Relaxed structures from a DFT study of these cases:
- bis(tert-butylimido)bis(dimethylamido)molybdenum adsorbed on a full inhibitor layer of pyridine (bound by pyridine → C5H4N* + ½ H2; 4.6 per nm²) on bare Mo(110)
- the reaction Mo(NtBu)2(NMe2)2 → Mo(NtBu)2(NMe2)* + NMe2* (Mo(NtBu)2(NMe2)2 = bis(tert-butylimido)bis(dimethylamido)molybdenum) at a full inhibitor layer of pyridine (bound by pyridine → C5H4N* + ½ H2; 4.6 per nm²) on bare Mo(110)
- the reaction [C5H4N]* + Mo(NtBu)2(NMe2)2 → NMe2* + [C5H4N]Mo(NtBu)2(NMe2)* (Mo(NtBu)2(NMe2)2 = bis(tert-butylimido)bis(dimethylamido)molybdenum) at a full inhibitor layer of pyridine (bound by pyridine → C5H4N* + ½ H2; 4.6 per nm²) on bare Mo(110)
- the reaction Mo(NtBu)2(NMe2)2 → Mo(NtBu)(NMe2)2* + NtBu* (Mo(NtBu)2(NMe2)2 = bis(tert-butylimido)bis(dimethylamido)molybdenum) at a full inhibitor layer of pyridine (bound by pyridine → C5H4N* + ½ H2; 4.6 per nm²) on bare Mo(110)
- bis(tert-butylimido)bis(dimethylamido)molybdenum adsorbed on a full inhibitor layer of pyridine (bound by pyridine → C5H4N* + ½ H2; 4.6 per nm²), less one molecule per cell, on bare Mo(110)
- the reaction [C5H4N]* + Mo(NtBu)2(NMe2)2 → NMe2* + [C5H4N]Mo(NtBu)2(NMe2)* (Mo(NtBu)2(NMe2)2 = bis(tert-butylimido)bis(dimethylamido)molybdenum) at a full inhibitor layer of pyridine (bound by pyridine → C5H4N* + ½ H2; 4.6 per nm²), less one molecule per cell, on bare Mo(110)
- the reaction Mo(NtBu)2(NMe2)2 → Mo(NtBu)2(NMe2)* + NMe2* (Mo(NtBu)2(NMe2)2 = bis(tert-butylimido)bis(dimethylamido)molybdenum) at a full inhibitor layer of pyridine (bound by pyridine → C5H4N* + ½ H2; 4.6 per nm²), less one molecule per cell, on bare Mo(110)
- the reaction Mo(NtBu)2(NMe2)2 → Mo(NtBu)(NMe2)2* + NtBu* (Mo(NtBu)2(NMe2)2 = bis(tert-butylimido)bis(dimethylamido)molybdenum) at a full inhibitor layer of pyridine (bound by pyridine → C5H4N* + ½ H2; 4.6 per nm²), less one molecule per cell, on bare Mo(110)

They can include metastable forms and reference structures, such as a clean host or a free molecule. Learned potentials proposed many of the starting structures, and made any amorphous part.

A slab (C42H54Mo89N10), relaxed in r2SCAN+rVV10 with the first 44 atoms held:
195
Lattice="12.9631 0 0 -6.1003 11.8623 0 0 0 30" pbc="T T F"
Mo 6.482 0 6
Mo 9.15 0.539 6
Mo 11.819 1.078 6
Mo 1.525 1.618 6
Mo 4.194 2.157 6
Mo 6.863 2.696 6
Mo 9.532 3.235 6
Mo -0.762 3.774 6
Mo 1.906 4.314 6
Mo 4.575 4.853 6
Mo 7.244 5.392 6
Mo -3.05 5.931 6
Mo -0.381 6.47 6
Mo 2.288 7.01 6
Mo 4.957 7.549 6
Mo 7.625 8.088 6
Mo -2.669 8.627 6
Mo 0 9.166 6
Mo 2.669 9.706 6
Mo 5.338 10.245 6
Mo -4.957 10.784 6
Mo -2.288 11.323 6
Mo 0 0 8.223
Mo 2.669 0.539 8.223
Mo 5.338 1.078 8.223
Mo 8.007 1.618 8.223
Mo 10.676 2.157 8.223
Mo 0.381 2.696 8.223
Mo 3.05 3.235 8.223
Mo 5.719 3.774 8.223
Mo 8.388 4.314 8.223
Mo -1.906 4.853 8.223
Mo 0.763 5.392 8.223
Mo 3.431 5.931 8.223
Mo 6.1 6.47 8.223
Mo 8.769 7.01 8.223
Mo -1.525 7.549 8.223
Mo 1.144 8.088 8.223
Mo 3.813 8.627 8.223
Mo 6.482 9.166 8.223
Mo -3.813 9.706 8.223
Mo -1.144 10.245 8.223
Mo 1.525 10.784 8.223
Mo 4.194 11.323 8.223
Mo 4.169 2.178 10.411
Mo 6.875 2.681 10.433
Mo -0.753 3.758 10.439
Mo 1.901 4.317 10.444
Mo 4.578 4.852 10.434
Mo -3.051 5.948 10.443
Mo 2.298 7.026 10.436
Mo 7.631 8.096 10.424
Mo 9.109 0.509 10.481
Mo 11.807 1.075 10.457
Mo 1.515 1.587 10.461
Mo 9.539 3.25 10.457
Mo 7.244 5.389 10.462
Mo -0.392 6.457 10.453
Mo 4.965 7.544 10.452
Mo -2.627 8.64 10.456
Mo 0.014 9.198 10.515
Mo 2.682 9.705 10.491
Mo 5.345 10.225 10.452
Mo -4.951 10.777 10.49
Mo -2.293 11.321 10.469
Mo 0.344 11.826 10.484
Mo 5.338 1.105 12.535
Mo 2.655 0.614 12.606
Mo 7.997 1.666 12.579
Mo 10.698 2.2 12.594
Mo 0.381 2.704 12.568
Mo 3.093 3.239 12.586
Mo 5.711 3.784 12.599
Mo 8.382 4.313 12.597
Mo -1.941 4.86 12.649
Mo 0.766 5.362 12.583
Mo 3.395 5.914 12.588
Mo 6.082 6.46 12.588
Mo 8.711 7.055 12.603
Mo -1.605 7.513 12.609
Mo 1.115 7.988 12.552
Mo 6.419 9.158 12.639
Mo -3.795 9.703 12.636
Mo 4.238 11.413 12.615
Mo 3.8 8.62 12.742
Mo 6.895 11.772 12.776
Mo -1.053 10.23 12.988
Mo 1.572 10.656 13.033
C 6.88 0.46 14.212
C -1.173 3.31 14.215
C 4.039 4.399 14.206
N 5.145 5.311 14.24
H 0.265 7.402 14.198
N -0.083 4.242 14.269
N 9.296 5.416 14.265
C -2.705 6.476 14.257
N 1.532 0.08 14.438
N 5.48 0.169 14.392
C 3.254 10.277 14.354
C -3.84 10.743 14.48
C 5.28 8.94 14.688
N 0.331 9.572 14.681
C 6.106 10.151 14.759
C 3.987 11.446 14.781
C 5.411 11.416 14.839
C 0.7 8.182 14.931
N 3.828 8.997 14.888
H 8.467 1.761 14.968
C 7.436 1.437 15.117
H 1.774 8.036 15.089
H 9.558 0.4 15.238
H 5.71 8.059 15.16
H 12 0.393 15.322
H 7.036 10.045 15.296
H 0.843 1.786 15.416
H 10.427 2.184 15.449
H 2.733 3.215 15.44
H 8.087 4.14 15.379
H 6.592 6.253 15.41
H 3.776 0.47 15.524
C 4.816 0.723 15.451
C 11.264 2.874 15.468
C 3.569 3.907 15.459
C 0.407 4.636 15.497
C 8.806 4.949 15.468
H 1.25 5.32 15.455
C 5.722 5.607 15.459
C -2.362 7.007 15.535
H -1.676 7.843 15.547
C 1.341 0.834 15.569
H 0.206 7.783 15.823
H -2.922 9.35 15.839
C -3.448 10.291 15.772
C 0.384 10.131 16.053
H 0.561 11.191 16.096
C 6.754 1.901 16.217
C 5.425 1.483 16.412
C 4.154 4.239 16.644
C 5.276 5.1 16.636
H 1.212 9.668 16.598
H -0.545 9.902 16.597
C -1.215 3.311 16.665
C -0.128 4.214 16.675
C 9.161 5.47 16.673
C -2.878 6.541 16.713
C 1.69 0.381 16.81
H 7.227 2.584 16.916
C -3.762 10.989 16.915
Mo 3.887 8.784 17.052
H 9.418 1.174 17.276
H 4.851 1.792 17.273
H 6.447 10.085 17.285
H 7.573 8.734 17.445
H 5.803 5.35 17.544
H 11.303 2.986 17.595
H 3.792 3.82 17.573
H 0.278 4.573 17.607
H 8.724 5.059 17.575
H 0.204 6.864 17.638
H 1.471 0.987 17.682
H -2.592 6.993 17.657
N 3.611 10.376 17.708
H 11.047 0.758 17.839
N 2.812 7.631 17.83
N 5.576 8.282 17.948
C 6.687 9.211 17.888
H -3.489 10.597 17.889
C 10.004 0.864 18.141
H 2.122 5.147 18.096
H 1.344 11.837 18.09
H 0.303 8.462 18.397
C 0.486 7.397 18.546
C 3.378 11.4 18.694
H 9.93 1.64 18.908
C 1.957 7.15 18.897
H 6.962 9.559 18.896
H 6.715 6.843 18.965
C 1.881 11.536 18.989
C 2.204 5.646 19.059
H 4.953 6.633 19.076
C 5.751 7.368 19.052
H 1.459 10.594 19.341
H 3.206 5.458 19.448
H -0.152 7.043 19.361
H 5.234 11.018 19.742
H 7.82 0.433 19.758
H 1.48 5.216 19.756
H 5.769 7.906 20.014
C 4.166 11.052 19.965
C 2.28 7.845 20.223
H 2.052 8.907 20.168
H 3.866 10.082 20.358
H 3.334 7.727 20.473
H 3.995 11.812 20.731
H 1.682 7.406 21.026

A slab (C30H24Mo88N6), relaxed in r2SCAN+rVV10 with the first 44 atoms held:
148
Lattice="12.9631 0 0 -6.1003 11.8623 0 0 0 25" pbc="T T F"
Mo 6.482 0 6
Mo 9.15 0.539 6
Mo 11.819 1.078 6
Mo 1.525 1.618 6
Mo 4.194 2.157 6
Mo 6.863 2.696 6
Mo 9.532 3.235 6
Mo -0.762 3.774 6
Mo 1.906 4.314 6
Mo 4.575 4.853 6
Mo 7.244 5.392 6
Mo -3.05 5.931 6
Mo -0.381 6.47 6
Mo 2.288 7.01 6
Mo 4.957 7.549 6
Mo 7.625 8.088 6
Mo -2.669 8.627 6
Mo 0 9.166 6
Mo 2.669 9.706 6
Mo 5.338 10.245 6
Mo -4.957 10.784 6
Mo -2.288 11.323 6
Mo 0 0 8.223
Mo 2.669 0.539 8.223
Mo 5.338 1.078 8.223
Mo 8.007 1.618 8.223
Mo 10.676 2.157 8.223
Mo 0.381 2.696 8.223
Mo 3.05 3.235 8.223
Mo 5.719 3.774 8.223
Mo 8.388 4.314 8.223
Mo -1.906 4.853 8.223
Mo 0.763 5.392 8.223
Mo 3.431 5.931 8.223
Mo 6.1 6.47 8.223
Mo 8.769 7.01 8.223
Mo -1.525 7.549 8.223
Mo 1.144 8.088 8.223
Mo 3.813 8.627 8.223
Mo 6.482 9.166 8.223
Mo -3.813 9.706 8.223
Mo -1.144 10.245 8.223
Mo 1.525 10.784 8.223
Mo 4.194 11.323 8.223
Mo 6.45 0.009 10.432
Mo 4.175 2.164 10.439
Mo 6.87 2.685 10.444
Mo -0.743 3.76 10.447
Mo 4.581 4.852 10.444
Mo -3.055 5.943 10.449
Mo 2.278 7.036 10.447
Mo 7.622 8.095 10.442
Mo -2.65 8.599 10.418
Mo 9.117 0.542 10.462
Mo 11.811 1.074 10.459
Mo 1.539 1.591 10.455
Mo 9.545 3.249 10.471
Mo 1.912 4.315 10.455
Mo 7.247 5.386 10.473
Mo -0.382 6.455 10.471
Mo 4.976 7.538 10.458
Mo 0.01 9.19 10.49
Mo 2.679 9.728 10.461
Mo 5.342 10.232 10.456
Mo -4.966 10.765 10.503
Mo -2.289 11.298 10.48
Mo 2.664 0.616 12.636
Mo 5.331 1.071 12.599
Mo 8.008 1.62 12.595
Mo 10.692 2.191 12.624
Mo 0.377 2.729 12.566
Mo 3.106 3.218 12.607
Mo 5.742 3.766 12.613
Mo 8.391 4.306 12.613
Mo 0.777 5.402 12.649
Mo 3.372 5.885 12.608
Mo 6.081 6.466 12.612
Mo 8.741 7.06 12.616
Mo -1.541 7.551 12.624
Mo 1.088 7.988 12.606
Mo 3.737 8.602 12.633
Mo -3.85 9.702 12.643
Mo -1.115 10.218 12.625
Mo 4.287 11.409 12.646
Mo 0.03 0 12.695
Mo -1.927 4.872 12.67
Mo 6.371 9.123 12.75
Mo 1.597 10.728 12.784
C 6.899 0.582 14.215
C -1.174 3.318 14.242
C 4.107 4.357 14.229
C -2.603 6.467 14.25
N -0.142 11.368 14.247
N -0.061 4.213 14.301
N 5.187 5.292 14.271
N 9.328 5.478 14.274
C 3.065 10.239 14.298
N 1.474 0.112 14.425
C -4.106 10.685 14.487
N 3.428 8.904 14.63
C 3.949 11.279 14.794
C 4.768 8.629 14.867
C 5.359 11.008 14.866
C 5.784 9.62 14.959
H 9.631 0.328 15.196
H 4.948 7.644 15.271
H 5.985 11.76 15.334
H 0.983 1.894 15.375
H 2.917 3.027 15.439
H 8.085 4.272 15.432
H -1.338 10.118 15.41
C 1.352 0.89 15.544
C 7.237 1.175 15.477
H 7.926 2.015 15.458
H 10.467 2.128 15.463
C 11.321 2.798 15.488
C 3.719 3.757 15.468
C 0.485 4.537 15.526
C 8.871 5.018 15.494
H 1.313 5.236 15.483
C 5.767 5.58 15.496
H 6.584 6.292 15.454
C -2.105 6.911 15.515
H -1.301 7.642 15.5
H 6.684 9.376 15.515
C -0.637 10.942 15.47
C -3.857 10.16 15.79
H -3.51 9.135 15.87
C -0.292 11.513 16.649
C 6.72 0.739 16.659
C -1.069 3.123 16.685
C 0.02 4.029 16.701
C 4.325 4.053 16.655
C 5.374 5.005 16.664
C 9.35 5.462 16.686
C -2.584 6.437 16.703
C 1.614 0.402 16.79
C -4.059 10.919 16.914
H 6.987 1.222 17.591
H 11.515 2.7 17.608
H 4.017 3.56 17.57
H 0.494 4.328 17.627
H 8.941 5.056 17.603
H 5.883 5.28 17.58
H -2.178 6.791 17.643
H -0.729 11.135 17.565
H 1.473 1.036 17.656
H -3.877 10.499 17.898
